Relaxed point defects in LaCuOSe (P4/nmm)

Each is one defect in a periodic cell, named by the atoms that it adds and removes. Nearby atoms may have rearranged, and its site needn't be the most stable one. Unless it was free, the lattice is the bulk crystal's, which may come from another functional.

O in place of one La atom (Cu16La15O17Se16, charge -3), loosely relaxed in r2SCAN:
64
Lattice="-8.1143 -8.1143 0 8.1143 -8.1143 0 0 -8.1143 8.8152" pbc="T T T"
O 1.075 -9.111 0.044
O 3.103 -7.098 0.046
O 1.075 -5.087 0.043
O -0.877 -15.219 0.134
O -3.014 -13.113 0.128
O -5.007 -11.18 0.06
O -0.986 -11.098 0.066
O 3.105 -11.132 0.06
O 5.099 -9.199 0.126
O -2.989 -9.129 0.07
O -0.983 -7.098 0.089
O -2.99 -5.067 0.069
O -0.988 -3.1 0.067
La 1.06 -11.216 1.266
La 5.11 -11.174 1.312
La -3.001 -11.137 1.312
La -3.114 -7.098 1.29
La 1.057 -7.098 1.273
La 5.164 -7.1 1.259
La 1.061 -2.979 1.262
Se -0.992 -17.241 2.941
Se 3.048 -13.135 2.933
Se -5.06 -9.184 2.934
Se -5.03 -13.206 2.98
Se -0.994 -13.183 2.953
Se -0.947 -9.135 2.983
Se 3.071 -9.106 2.985
Se -0.952 -5.074 2.979
Cu 2.739 -15.214 4.242
Cu -1.004 -19.229 4.419
Cu -2.976 -17.264 4.406
Cu 0.999 -17.2 4.393
Cu -0.996 -15.219 4.428
Cu -2.975 -13.161 4.425
Cu 0.997 -13.229 4.409
Cu -7.036 -13.146 4.444
Cu 5.104 -13.049 4.368
Cu -4.949 -11.165 4.428
Cu -1.005 -11.196 4.439
Cu 3.16 -11.159 4.427
Cu -3.007 -9.268 4.368
Cu -5.076 -15.209 4.491
Cu 1.077 -9.173 4.465
Cu -1.128 -7.105 4.454
Se 4.809 -15.215 5.607
Se 1.073 -19.221 5.871
Se -3.014 -15.217 5.891
Se 1.073 -11.207 5.884
Se 0.98 -7.096 5.88
Se 0.98 -15.219 5.958
Se -2.991 -11.181 5.984
Se 5.127 -11.129 5.974
La -0.905 -21.235 7.631
La -0.903 -9.189 7.631
La 3.128 -17.255 7.656
La -5.074 -17.197 7.675
La -0.981 -17.222 7.662
La -5.072 -13.229 7.672
La -0.981 -13.203 7.661
La 3.128 -13.17 7.656
O 6.149 -15.212 7.764
O 1.052 -21.093 8.693
O -4.877 -15.212 8.723
O 1.053 -9.329 8.695

O in place of one La atom (Cu16La15O17Se16, charge -5), loosely relaxed in r2SCAN:
64
Lattice="-8.1143 -8.1143 0 8.1143 -8.1143 0 0 -8.1143 8.8152" pbc="T T T"
O -5.043 -11.189 0.058
O -1.04 -11.124 0.114
O 3.073 -11.126 0.06
O -3.021 -9.139 0.143
O 1 -9.118 0.125
O 5.026 -9.107 0.064
O 3.004 -7.1 0.138
O -3.021 -5.06 0.148
O 0.997 -5.077 0.118
O 5.026 -5.086 0.065
O -1.04 -3.075 0.11
O -1.14 -15.212 0.227
O -1.04 -7.098 0.188
La 1.006 -11.27 1.234
La 1.006 -2.925 1.237
La -3.044 -11.188 1.283
La 5.071 -11.118 1.283
La -3.147 -7.103 1.375
La 0.995 -7.096 1.363
La 5.121 -7.096 1.352
Se 2.986 -13.137 2.922
Se -5.131 -9.186 2.922
Se -1.025 -17.265 2.972
Se -1.033 -13.156 2.971
Se -5.041 -13.143 2.966
Se 3.084 -9.172 2.958
Se -1.022 -9.109 3.097
Se -1.035 -5.093 3.102
Cu -0.406 -15.208 4.164
Cu -4.504 -15.217 4.297
Cu 2.374 -15.219 4.26
Cu 0.999 -17.369 4.391
Cu 0.999 -13.055 4.385
Cu -3.127 -9.215 4.44
Cu -1.049 -19.24 4.471
Cu -7.054 -13.079 4.471
Cu -3.008 -13.1 4.463
Cu 4.974 -13.113 4.456
Cu -1.045 -11.188 4.469
Cu 3.085 -11.173 4.455
Cu -5.03 -11.141 4.461
Cu 1.075 -9.23 4.458
Cu 5.116 -9.219 4.459
Cu -0.459 -7.102 4.47
Se 4.394 -15.226 5.632
Se 1.689 -7.1 5.686
Se -2.739 -15.218 5.892
Se 1.016 -19.229 5.96
Se -3.045 -11.162 6.013
Se 1.019 -11.195 5.954
Se 5.064 -11.153 6.014
Se 0.873 -15.213 6.174
O -1.023 -7.091 6.354
La -0.982 -8.905 7.645
La -0.98 -21.512 7.65
La -1.031 -17.252 7.729
La -5.072 -17.182 7.687
La 3.034 -17.207 7.67
La -5.072 -13.246 7.686
La -1.036 -13.179 7.72
La 3.036 -13.227 7.667
O 1.052 -21.145 8.683
O 1.048 -9.282 8.679
O -4.861 -15.214 8.776

O in place of one La atom (Cu16La15O17Se16, charge -4, atomic moments summing to 0.8 μB), loosely relaxed in r2SCAN:
64
Lattice="-8.1143 -8.1143 0 8.1143 -8.1143 0 0 -8.1143 8.8152" pbc="T T T"
O -1.124 -15.215 0.138
O -3.059 -13.2 0.059
O -5.037 -11.183 0.092
O -1.026 -11.137 0.095
O 3.076 -11.132 0.09
O -2.998 -9.15 0.134
O 1.012 -9.128 0.111
O 5.057 -9.117 0.058
O -1.007 -7.1 0.136
O 3.028 -7.101 0.13
O -2.998 -5.055 0.134
O 1.01 -5.072 0.112
O -1.026 -3.065 0.096
La 1.002 -11.271 1.258
La -3.021 -11.192 1.288
La 5.091 -11.125 1.288
La -3.114 -7.104 1.341
La 1.013 -7.1 1.342
La 5.154 -7.101 1.332
La 1.003 -2.929 1.258
Se 2.981 -13.157 2.932
Se -5.132 -9.162 2.932
Se -1.017 -17.256 2.971
Se -5.046 -13.159 2.981
Se -1.026 -13.174 2.973
Se 3.081 -9.16 2.977
Se -1.042 -9.111 3.103
Se -1.049 -5.087 3.107
Cu 2.564 -15.217 4.218
Cu -4.601 -15.217 4.34
Cu 0.958 -17.244 4.45
Cu -0.821 -15.215 4.385
Cu 0.954 -13.177 4.443
Cu -3.016 -13.1 4.445
Cu 4.939 -13.113 4.436
Cu -3.168 -9.185 4.431
Cu 1.079 -9.234 4.447
Cu 5.113 -9.21 4.447
Cu -0.418 -7.097 4.39
Cu -1.039 -19.214 4.472
Cu -7.044 -13.073 4.459
Cu -1.036 -11.209 4.464
Cu 3.081 -11.19 4.464
Cu -5.026 -11.122 4.465
Se 4.548 -15.21 5.715
Se 1.564 -7.1 5.784
Se 1.032 -19.216 5.939
Se -2.802 -15.213 5.932
Se 1.031 -11.206 5.933
Se -3.035 -11.154 6.001
Se 5.073 -11.155 6.004
Se 0.971 -15.213 6.052
O -1.192 -7.1 6.202
La -0.961 -21.479 7.65
La -0.957 -8.951 7.648
La -1.016 -17.263 7.709
La -5.064 -17.195 7.7
La 3.056 -17.233 7.697
La -5.061 -13.235 7.698
La -1.016 -13.164 7.707
La 3.053 -13.195 7.699
O 1.049 -21.139 8.689
O 1.049 -9.289 8.692
O -4.844 -15.215 8.764

O in place of one Cu atom (Cu15La16O17Se16, charge -1), loosely relaxed in r2SCAN:
64
Lattice="-8.1143 -8.1143 0 8.1143 -8.1143 0 0 -8.1143 8.8152" pbc="T T T"
O 5.035 -9.177 0.018
O -3.081 -9.112 0.006
O -5.103 -7.102 0.011
O -1.064 -7.109 0.033
O -3.08 -5.099 0.001
O 5.034 -5.099 -0.001
O -1.044 -3.099 0.038
O 0.998 -1.036 0.032
La 0.982 -15.215 1.242
La -3.088 -11.182 1.173
La 0.969 -11.208 1.18
La 5.004 -11.197 1.242
La 0.994 -7.119 1.194
La 5.037 -7.126 1.205
La 1.01 -3.089 1.225
La -3.102 -7.108 1.275
Se -1.004 -9.234 2.841
Se -1.057 -17.254 2.891
Se -5.114 -13.212 2.901
Se -1.081 -13.222 2.9
Se 2.964 -13.168 2.949
Se -5.163 -9.187 2.873
Se 2.99 -9.098 2.89
Se -1.077 -5.178 3.039
Cu -3.119 -9.438 4.091
Cu 4.97 -12.721 4.243
Cu -3.078 -17.03 4.331
Cu 0.976 -17.26 4.386
Cu -0.983 -15.236 4.403
Cu 0.944 -13.246 4.384
Cu -3.106 -13.112 4.388
Cu -5.135 -11.188 4.377
Cu -1.013 -11.246 4.379
Cu 2.956 -11.095 4.374
Cu 7.095 -11.127 4.373
Cu 0.987 -9.188 4.386
Cu -0.907 -7.308 4.36
Cu 3.039 -7.095 4.395
Cu 1.012 -5.139 4.394
Se 5.172 -15.672 5.722
Se 5.038 -10.871 5.844
Se 0.981 -19.316 5.861
Se 1.002 -15.252 5.858
Se -3.058 -15.107 5.868
Se 0.966 -11.179 5.884
Se -3.054 -11.11 5.867
Se 1.04 -7.155 5.892
O 4.976 -13.807 5.993
La -1.126 -21.334 7.488
La 3.05 -13.214 7.481
La 3.011 -17.272 7.555
La -5.101 -17.241 7.593
La -1.046 -17.228 7.565
La -5.113 -13.211 7.577
La -1.026 -13.224 7.587
La -1.008 -9.182 7.64
O -1.062 -19.299 8.742
O 3.032 -15.239 8.749
O 3.015 -11.193 8.745
O 0.973 -21.337 8.782
O 3.006 -19.294 8.771
O 0.979 -17.26 8.782
O 7.066 -15.23 8.793
O 0.979 -13.223 8.81

O in place of one Cu atom (Cu15La16O17Se16, charge -3), relaxed in r2SCAN:
64
Lattice="-8.1143 -8.1143 0 8.1143 -8.1143 0 0 -8.1143 8.8152" pbc="T T T"
O -0.969 -15.216 0.035
O 1.009 -13.208 0.023
O 3.039 -11.188 0.003
O -7.104 -9.109 0.021
O -3.052 -9.111 0.016
O -1.065 -7.102 0.026
O -3.054 -5.092 0.02
O -5.078 -7.102 0.082
O 3.042 -7.103 0.264
La -3.068 -11.187 1.169
La 1.021 -11.133 1.18
La 5.051 -11.133 1.18
La 0.994 -7.103 1.241
La 5.079 -7.104 1.249
La 1.024 -3.071 1.171
La 1.014 -15.217 1.312
La -3.062 -7.103 1.303
Se -1.083 -17.307 2.89
Se -5.095 -13.164 2.91
Se -1.089 -13.133 2.887
Se -0.962 -9.178 2.873
Se 3.032 -9.151 2.906
Se -0.966 -5.02 2.874
Se 3.035 -13.163 2.957
Se -5.069 -9.159 2.956
Cu -1.491 -15.221 4.222
Cu -0.583 -7.096 4.236
Cu 3.04 -7.108 4.309
Cu -1.013 -19.286 4.428
Cu 1.049 -17.263 4.385
Cu -7.077 -13.19 4.408
Cu -3.123 -13.202 4.403
Cu 1.016 -13.154 4.372
Cu 5.057 -13.161 4.379
Cu -5.063 -11.162 4.418
Cu -0.996 -11.152 4.412
Cu 3.059 -11.148 4.399
Cu -3.04 -9.179 4.372
Cu 1.042 -9.12 4.403
Cu 5.006 -9.127 4.415
Se 0.436 -15.215 5.592
Se 5.61 -15.223 5.613
Se 1.01 -19.291 5.886
Se -3.028 -11.187 5.883
Se 1.016 -11.133 5.882
Se 5.077 -11.144 5.889
Se 1.174 -7.101 5.942
Se -3.218 -15.217 5.951
O 3.017 -15.221 6.424
La 3.042 -17.071 7.445
La 3.038 -13.369 7.443
La -1.008 -21.342 7.555
La -5.078 -17.248 7.612
La -1.025 -17.208 7.553
La -5.078 -13.186 7.614
La -1.027 -13.223 7.555
La -1.005 -9.092 7.555
O -1.017 -19.275 8.763
O -5.076 -19.245 8.813
O 0.984 -17.215 8.761
O 5.094 -17.21 8.761
O 0.982 -13.22 8.76
O 5.093 -13.227 8.759
O -1.018 -11.156 8.764

O in place of one Cu atom (Cu15La16O17Se16, charge -2, atomic moments summing to 0.8 μB), loosely relaxed in r2SCAN:
64
Lattice="-8.1143 -8.1143 0 8.1143 -8.1143 0 0 -8.1143 8.8152" pbc="T T T"
O 5.032 -9.199 0.009
O -3.078 -9.121 0.022
O -5.095 -7.126 0.033
O -1.064 -7.126 0.048
O -3.083 -5.121 0.042
O -1.048 -3.108 0.024
O 0.999 -1.049 0.002
O -3.082 -13.228 0.093
La 0.966 -15.235 1.227
La -3.082 -11.187 1.195
La 0.968 -11.21 1.165
La 5.015 -11.203 1.249
La 1.009 -7.131 1.177
La 5.037 -7.145 1.203
La 1.015 -3.101 1.193
La -3.093 -7.134 1.304
Se -1.033 -17.241 2.867
Se -5.13 -13.22 2.877
Se -1.065 -13.222 2.886
Se -5.149 -9.223 2.894
Se -1.004 -9.242 2.861
Se 2.969 -9.09 2.868
Se 2.974 -13.169 2.957
Se -1.076 -5.143 3.024
Cu -3.07 -16.861 4.213
Cu -3.109 -9.534 4.205
Cu -3.105 -13.201 4.334
Cu 4.967 -12.717 4.287
Cu -1.005 -19.234 4.377
Cu 0.973 -17.261 4.386
Cu -0.998 -15.212 4.393
Cu 0.947 -13.242 4.382
Cu -1.029 -11.252 4.391
Cu -5.124 -11.222 4.39
Cu 2.927 -11.099 4.36
Cu 0.974 -9.165 4.385
Cu -0.965 -7.259 4.388
Cu 3.031 -7.072 4.382
Cu 1.006 -5.129 4.391
Se 5.141 -15.791 5.701
Se 5.028 -10.654 5.704
Se 0.983 -19.322 5.87
Se 0.981 -15.255 5.853
Se -3.07 -15.11 5.9
Se -3.065 -11.302 5.892
Se 0.966 -11.182 5.881
Se 1.04 -7.15 5.882
O 5.031 -13.332 6.163
La 3.125 -13.239 7.434
La -1.173 -21.358 7.468
La 3.036 -17.283 7.52
La -5.09 -17.254 7.59
La -1.046 -17.241 7.575
La -5.113 -13.226 7.6
La -1.03 -13.24 7.603
La -1.042 -9.191 7.593
O -1.069 -19.301 8.739
O 3.037 -15.261 8.733
O 3.034 -11.201 8.729
O 0.995 -21.347 8.812
O 3.017 -19.3 8.774
O 0.989 -17.272 8.768
O 7.063 -15.257 8.786
O 0.971 -13.233 8.814

Se in place of one La atom (Cu16La15O16Se17, charge +1), loosely relaxed in r2SCAN:
64
Lattice="-8.1143 -8.1143 0 8.1143 -8.1143 0 0 -8.1143 8.8152" pbc="T T T"
O 3.058 -11.125 0
O -3.048 -9.151 0.037
O 1.013 -9.126 0.009
O -1.039 -7.101 0.048
O 3.019 -7.1 0.004
O 1.012 -5.074 0.007
O -3.046 -5.049 0.035
O 3.059 -3.075 0.001
O -0.906 -15.214 0.131
La 1.017 -11.186 1.21
La 5.051 -11.168 1.231
La -3.062 -11.148 1.232
La 0.973 -7.099 1.246
La 4.952 -7.099 1.245
La 1.018 -3.013 1.209
La -3.151 -7.099 1.251
Se 0.342 -15.21 1.38
Se -0.962 -17.121 2.936
Se -0.96 -13.296 2.933
Se -5.05 -13.203 2.943
Se 3.011 -13.165 2.927
Se -5.099 -9.139 2.936
Se 3.078 -9.117 2.945
Se -1.007 -9.174 2.963
Se -1.007 -5.026 2.96
Cu -0.928 -19.264 4.439
Cu 0.983 -17.283 4.403
Cu -3.031 -17.154 4.419
Cu 3.022 -15.207 4.362
Cu -3.04 -13.277 4.396
Cu 5.009 -13.215 4.384
Cu 0.986 -13.136 4.393
Cu -0.926 -11.154 4.446
Cu 3.076 -11.178 4.387
Cu -5.055 -11.135 4.382
Cu -3.105 -9.104 4.405
Cu 1.044 -9.097 4.412
Cu -1.016 -7.103 4.408
Cu 3.009 -7.101 4.435
Cu 1.031 -5.105 4.421
Cu -1.104 -15.207 4.547
Se -2.975 -11.235 5.779
Se 5.148 -11.091 5.783
Se 1.059 -19.255 5.863
Se -3.067 -15.21 5.939
Se 1.016 -15.209 5.865
Se 5.093 -15.21 5.889
Se 1.066 -11.174 5.86
Se 0.991 -7.103 5.885
La -1.002 -21.221 7.545
La -0.998 -9.208 7.543
La -5.116 -17.192 7.643
La -1.035 -17.22 7.629
La 3.032 -17.241 7.585
La -5.115 -13.239 7.646
La -1.034 -13.213 7.627
La 3.03 -13.187 7.585
O 0.943 -21.179 8.704
O -4.967 -15.216 8.722
O 0.945 -9.255 8.7
O -1.046 -19.261 8.814
O 5.092 -17.203 8.805
O 5.089 -13.226 8.804
O -1.047 -11.171 8.811

Se in place of one La atom (Cu16La15O16Se17, charge -1), loosely relaxed in r2SCAN:
64
Lattice="-8.1143 -8.1143 0 8.1143 -8.1143 0 0 -8.1143 8.8152" pbc="T T T"
O -3.043 -13.18 0.023
O -1.018 -11.157 0.023
O 3.05 -11.151 0.018
O -5.08 -11.143 0.015
O -7.077 -9.137 0.005
O -3.054 -9.117 0.01
O 5.068 -9.132 0.015
O -5.057 -7.117 0.002
O -3.058 -5.08 0.02
O -1.001 -3.023 0.024
O 1.013 -9.127 0.055
O -1.021 -7.097 0.063
O 3.043 -7.098 0.059
O 1.011 -5.063 0.065
Se 1.059 -15.262 0.273
La -3.046 -11.155 1.267
La 1.013 -11.198 1.289
La 5.065 -11.154 1.27
La -3.086 -7.1 1.298
La 1.012 -7.101 1.298
La 5.112 -7.1 1.291
La 1.015 -3 1.3
Se -5.063 -13.159 2.941
Se -1.05 -9.151 2.94
Se 3.061 -9.156 2.942
Se -1.044 -5.052 2.941
Se -1.038 -17.245 2.957
Se -1.02 -13.18 2.961
Se 3.043 -13.175 2.957
Se -5.063 -9.139 2.951
Cu -1.037 -19.236 4.406
Cu 1.012 -17.202 4.369
Cu -4.987 -15.222 4.374
Cu -0.99 -15.216 4.422
Cu 3.017 -15.217 4.41
Cu -3.023 -13.16 4.392
Cu 1.013 -13.207 4.409
Cu 5.032 -13.155 4.401
Cu -7.116 -13.123 4.367
Cu -1.021 -11.193 4.433
Cu 3.081 -11.191 4.429
Cu -5.015 -11.121 4.429
Cu -3.079 -9.169 4.405
Cu 0.996 -9.206 4.355
Cu 5.086 -9.161 4.426
Cu -1.071 -7.107 4.38
Se 1.028 -7.109 5.706
Se 1.022 -19.249 5.879
Se -3.033 -15.207 5.905
Se 1.014 -15.212 5.921
Se 5.059 -15.215 5.888
Se 1.025 -11.158 5.911
Se -3.026 -11.165 5.952
Se 5.086 -11.163 5.951
La -5.019 -17.285 7.536
La -1.018 -21.29 7.589
La -0.998 -17.233 7.628
La 3.035 -17.23 7.625
La -1.002 -13.191 7.637
La 3.036 -13.196 7.635
La -5.056 -13.143 7.562
La -1.052 -9.138 7.568
O 1.032 -21.206 8.786
O 7.013 -15.229 8.794

Se in place of one La atom (Cu16La15O16Se17, charge -3), loosely relaxed in r2SCAN:
64
Lattice="-8.1143 -8.1143 0 8.1143 -8.1143 0 0 -8.1143 8.8152" pbc="T T T"
O -3.055 -9.164 0.028
O -1.056 -7.101 0.019
O -3.06 -5.042 0.032
La -3.047 -11.204 1.188
La 0.989 -11.217 1.18
La 5.054 -11.118 1.191
La -3.18 -7.103 1.215
La 0.989 -7.106 1.191
La 5.152 -7.104 1.174
La 0.987 -2.98 1.188
Se 2.211 -15.278 2.596
Se -1.082 -17.266 2.885
Se -5.114 -13.274 2.897
Se -1.068 -13.173 2.882
Se -1.037 -9.133 2.886
Se 3.01 -9.03 2.888
Se -1.058 -5.081 2.902
Se 3.037 -12.697 3.001
Se -5.042 -9.643 3.006
Cu 0.979 -17.032 4.196
Cu 0.953 -13.312 4.282
Cu -0.931 -7.111 4.342
Cu -4.982 -15.213 4.41
Cu -0.99 -15.208 4.358
Cu -3.033 -13.18 4.364
Cu 5.024 -13.121 4.386
Cu -1.098 -11.176 4.356
Cu 6.998 -11.152 4.358
Cu -3.04 -9.21 4.375
Cu 0.949 -9.149 4.375
Cu 5.076 -9.121 4.373
Cu 0.927 -5.045 4.398
Cu -5.099 -11.551 4.597
Cu 3.022 -10.767 4.573
Cu 3.047 -15.077 4.775
Se 0.923 -19.22 5.823
Se -2.978 -15.211 5.843
Se 5.113 -15.231 5.784
Se 0.935 -11.189 5.832
Se 1.033 -7.105 5.827
Se -3.054 -11.175 5.92
Se 5.05 -11.141 5.923
Se 0.938 -15.203 5.99
La -0.951 -21.347 7.592
La -5.127 -17.225 7.584
La -1.056 -17.242 7.606
La 3.024 -17.243 7.566
La -5.128 -13.211 7.583
La -1.058 -13.185 7.615
La 3.022 -13.182 7.582
La -0.95 -9.09 7.606
O -4.847 -15.218 8.512
O 6.933 -15.216 8.627
O 1.018 -21.138 8.662
O 1.02 -9.289 8.672
O -1.045 -19.261 8.787
O 3.037 -19.218 8.777
O 0.99 -17.242 8.797
O 5.034 -17.246 8.773
O 3.034 -15.216 8.787
O 0.988 -13.187 8.813
O 5.039 -13.189 8.774
O -1.05 -11.171 8.801
O 3.042 -11.21 8.791

Se in place of one La atom (Cu16La15O16Se17, charge -5), relaxed in r2SCAN:
64
Lattice="-8.1143 -8.1143 0 8.1143 -8.1143 0 0 -8.1143 8.8152" pbc="T T T"
O -1.013 -11.115 0.019
O 1.017 -9.145 0.037
O 3.075 -7.097 0.048
O 1.016 -5.048 0.035
O -1.014 -3.08 0.02
O -3.027 -13.147 0.085
O -5.05 -11.167 0.071
O 3.063 -11.142 0.069
O 5.087 -9.163 0.085
La -3.104 -7.098 1.196
La 1.019 -7.096 1.225
La 5.28 -7.099 1.21
La 0.996 -11.274 1.259
La 5.09 -11.188 1.275
La -3.021 -11.123 1.274
La 0.997 -2.922 1.26
Se 0.158 -15.219 1.956
Se -5.13 -13.219 2.904
Se -5.003 -9.229 2.95
Se 2.99 -9.104 2.903
Se -1 -8.973 2.889
Se -1.001 -5.217 2.889
Se 3.11 -13.096 2.951
Se -1.182 -17.856 3.256
Se -1.183 -12.576 3.254
Cu 0.952 -16.506 3.818
Cu 0.95 -13.93 3.816
Cu -1.241 -15.221 4.047
Cu -5.061 -15.224 4.427
Cu 3.105 -15.225 4.373
Cu -7.102 -13.208 4.44
Cu -3.197 -13.248 4.369
Cu 5.074 -13.176 4.406
Cu -4.986 -11.226 4.427
Cu 3.129 -11.097 4.426
Cu -3.038 -9.128 4.4
Cu 1.012 -9.108 4.429
Cu 4.923 -9.081 4.378
Cu -1.017 -7.089 4.513
Cu 7.109 -11.632 4.676
Cu -1.006 -10.681 4.67
Se -2.938 -15.215 5.823
Se 5.008 -15.209 5.845
Se 1.104 -19.289 5.871
Se 1.102 -11.14 5.868
Se 1.065 -7.104 5.895
Se 1.093 -15.212 6.012
Se 5.035 -11.205 6.016
Se -3.08 -11.105 6.01
La -0.961 -21.281 7.561
La -0.973 -17.258 7.574
La -5.107 -17.228 7.616
La -5.108 -13.197 7.617
La -0.974 -13.165 7.576
La -0.961 -9.145 7.56
La 3.079 -17.256 7.663
La 3.079 -13.167 7.663
O 6.772 -15.213 8.307
O 1.021 -21.099 8.629
O -4.874 -15.212 8.632
O 1.022 -9.329 8.626
O -2.988 -17.244 8.805
O -0.994 -15.211 8.771
O -2.989 -13.18 8.805

Se in place of one La atom (Cu16La15O16Se17, charge -4, atomic moments summing to 0.8 μB), loosely relaxed in r2SCAN:
64
Lattice="-8.1143 -8.1143 0 8.1143 -8.1143 0 0 -8.1143 8.8152" pbc="T T T"
O -5.056 -11.172 0.049
O -1.018 -11.107 0.002
O 3.057 -11.138 0.047
O 1.02 -9.137 0.015
O 3.072 -7.098 0.019
O 1.019 -5.059 0.013
O -1.021 -3.092 0.005
O -3.041 -13.142 0.058
O 5.072 -9.169 0.058
La 0.996 -11.233 1.241
La 5.082 -11.193 1.245
La -3.027 -11.119 1.244
La -3.117 -7.101 1.188
La 1.021 -7.097 1.204
La 5.214 -7.097 1.186
La 0.997 -2.964 1.242
Se 0.092 -15.221 2.104
Se -5.099 -13.214 2.903
Se 3.095 -13.108 2.942
Se -5.022 -9.212 2.944
Se 3.008 -9.1 2.896
Se -1.005 -8.983 2.892
Se -1.007 -5.209 2.896
Se -1.117 -17.842 3.205
Se -1.111 -12.592 3.201
Cu 0.963 -16.536 3.891
Cu 0.963 -13.9 3.888
Cu -1.278 -15.227 4.16
Cu -5.063 -15.213 4.412
Cu 3.146 -15.215 4.372
Cu -7.083 -13.215 4.429
Cu -3.135 -13.218 4.374
Cu 5.063 -13.186 4.405
Cu -4.992 -11.216 4.416
Cu 3.121 -11.102 4.411
Cu -3.049 -9.128 4.398
Cu 1.035 -9.094 4.42
Cu 4.958 -9.1 4.37
Cu -0.995 -7.098 4.489
Cu -0.988 -10.689 4.648
Cu 7.124 -11.622 4.656
Se -2.974 -15.218 5.836
Se 1.104 -19.297 5.874
Se 5.04 -15.215 5.854
Se 1.105 -11.125 5.87
Se 1.06 -7.101 5.895
Se 1.092 -15.213 6.007
Se 5.053 -11.179 5.969
Se -3.057 -11.132 5.967
La -0.957 -21.294 7.583
La -0.988 -17.254 7.572
La 3.073 -17.258 7.627
La -5.135 -17.215 7.646
La -5.133 -13.211 7.648
La -0.989 -13.171 7.569
La 3.075 -13.167 7.628
La -0.957 -9.134 7.584
O 6.804 -15.213 8.387
O 0.999 -21.13 8.701
O -4.896 -15.213 8.652
O 0.998 -9.298 8.699
O -2.999 -17.247 8.8
O -1.003 -15.212 8.775
O -2.999 -13.18 8.802

Se in place of one Cu atom (Cu15La16O16Se17, charge +1), loosely relaxed in r2SCAN:
64
Lattice="-8.1143 -8.1143 0 8.1143 -8.1143 0 0 -8.1143 8.8152" pbc="T T T"
O -0.992 -15.227 0.003
O -3.03 -13.19 0.015
O 1.018 -13.193 0.031
O -1.027 -11.158 0.001
O -5.072 -11.133 0.031
O -7.092 -9.127 0.02
O -3.054 -9.128 0.021
O -5.07 -7.104 0.031
O -1.035 -7.114 0.011
O -3.056 -5.076 0.036
O 0.996 -5.078 0.013
O -1.004 -3.046 0.005
La 0.998 -11.109 1.192
La 5.079 -11.108 1.193
La 1.017 -7.115 1.202
La 5.063 -7.113 1.197
La 1.012 -15.234 1.253
La -3.059 -11.151 1.265
La -3.049 -7.12 1.255
La 1.026 -3.037 1.265
Se 3.028 -12.949 2.847
Se -1.06 -17.265 2.911
Se -5.072 -13.218 2.895
Se -1.033 -13.175 2.92
Se -0.979 -9.15 2.911
Se 3.038 -9.054 2.867
Se -1.012 -5.067 2.925
Se -5.088 -9.219 2.954
Cu -1.243 -15.207 4.306
Cu 0.979 -13.212 4.338
Cu 5.088 -13.139 4.326
Cu -3.025 -9.319 4.331
Cu -0.776 -7.095 4.301
Cu -1.004 -19.266 4.427
Cu 0.972 -17.403 4.354
Cu -5.064 -15.2 4.414
Cu -7.049 -13.209 4.383
Cu -3.093 -13.208 4.384
Cu -5.063 -11.222 4.414
Cu -1.02 -11.153 4.43
Cu 3.05 -10.929 4.411
Cu 1.046 -9.141 4.384
Cu 5.031 -9.135 4.389
Se 3.069 -14.576 5.011
Se 0.733 -15.316 5.783
Se 5.364 -15.335 5.781
Se 1.011 -19.337 5.897
Se -3.075 -15.237 5.898
Se -3.029 -11.226 5.904
Se 1.029 -11.192 5.859
Se 5.067 -11.183 5.871
Se 1.063 -7.127 5.894
La 3.044 -17.265 7.538
La -0.997 -21.299 7.609
La -1.058 -17.273 7.593
La -5.074 -17.248 7.609
La -5.072 -13.194 7.602
La -1.035 -13.191 7.617
La -0.963 -9.166 7.591
La 3.045 -13.13 7.672
O 1.008 -17.232 8.745
O 5.072 -17.234 8.744
O 3.042 -15.231 8.746
O 3.04 -19.249 8.782

La in place of one O atom (Cu16La17O15Se16, charge +1, atomic moments summing to 1.2 μB), loosely relaxed in r2SCAN:
64
Lattice="-8.1143 -8.1143 0 8.1143 -8.1143 0 0 -8.1143 8.8152" pbc="T T T"
O -3.045 -13.177 0.059
O -5.049 -11.204 0.085
O -1.009 -11.136 0.063
O 3.066 -11.114 0.084
O -3.049 -9.092 0.076
O 1.022 -9.131 0.086
O 5.07 -9.139 0.062
O -0.994 -7.102 0.1
O 3.065 -7.102 0.088
O -3.048 -5.111 0.076
O 1.023 -5.072 0.087
O -1.009 -3.066 0.065
La 1.028 -11.205 1.25
La 5.135 -7.1 1.229
La -2.986 -7.101 1.33
La 1.028 -2.999 1.251
La 0.953 -15.215 1.415
La -3.033 -11.154 1.359
La 5.081 -11.164 1.361
La 1.036 -7.102 1.355
Se -0.974 -17.183 2.941
Se 2.998 -13.256 2.902
Se -0.976 -13.233 2.937
Se -4.934 -13.05 2.942
Se -1.126 -9.271 2.945
Se 3.174 -9.271 2.941
Se -5.112 -9.061 2.903
Se -1.125 -4.932 2.946
Cu -4.643 -15.212 4.273
Cu -0.926 -19.167 4.419
Cu -2.948 -17.183 4.435
Cu 1.035 -17.181 4.445
Cu -2.937 -13.24 4.442
Cu 1.027 -13.229 4.446
Cu 4.974 -13.238 4.407
Cu -7.065 -12.804 4.406
Cu -0.942 -11.261 4.438
Cu 3.02 -11.284 4.422
Cu -5.088 -11.033 4.422
Cu 1.029 -9.522 4.385
Cu -3.138 -9.076 4.404
Cu -1.396 -7.093 4.357
Se 1.03 -7.103 4.383
Cu -1.025 -15.203 4.515
Cu 3.023 -15.213 4.478
Se 5.105 -11.164 5.836
Se -3.014 -11.149 5.845
Se 1.037 -19.153 5.975
Se -3.021 -15.217 6.016
Se 1.008 -15.209 5.962
Se 4.997 -15.219 5.983
Se 1.034 -11.267 5.981
La -7.035 -15.216 7.075
La -4.888 -17.502 7.535
La -4.885 -12.93 7.535
La -1.154 -21.135 7.58
La -1.153 -9.293 7.585
La -0.985 -17.209 7.672
La 3.025 -17.209 7.662
La -0.984 -13.221 7.673
La 3.024 -13.222 7.66
O 1.084 -21.387 8.748
O 7.164 -15.214 8.67
O -7.03 -17.158 8.752
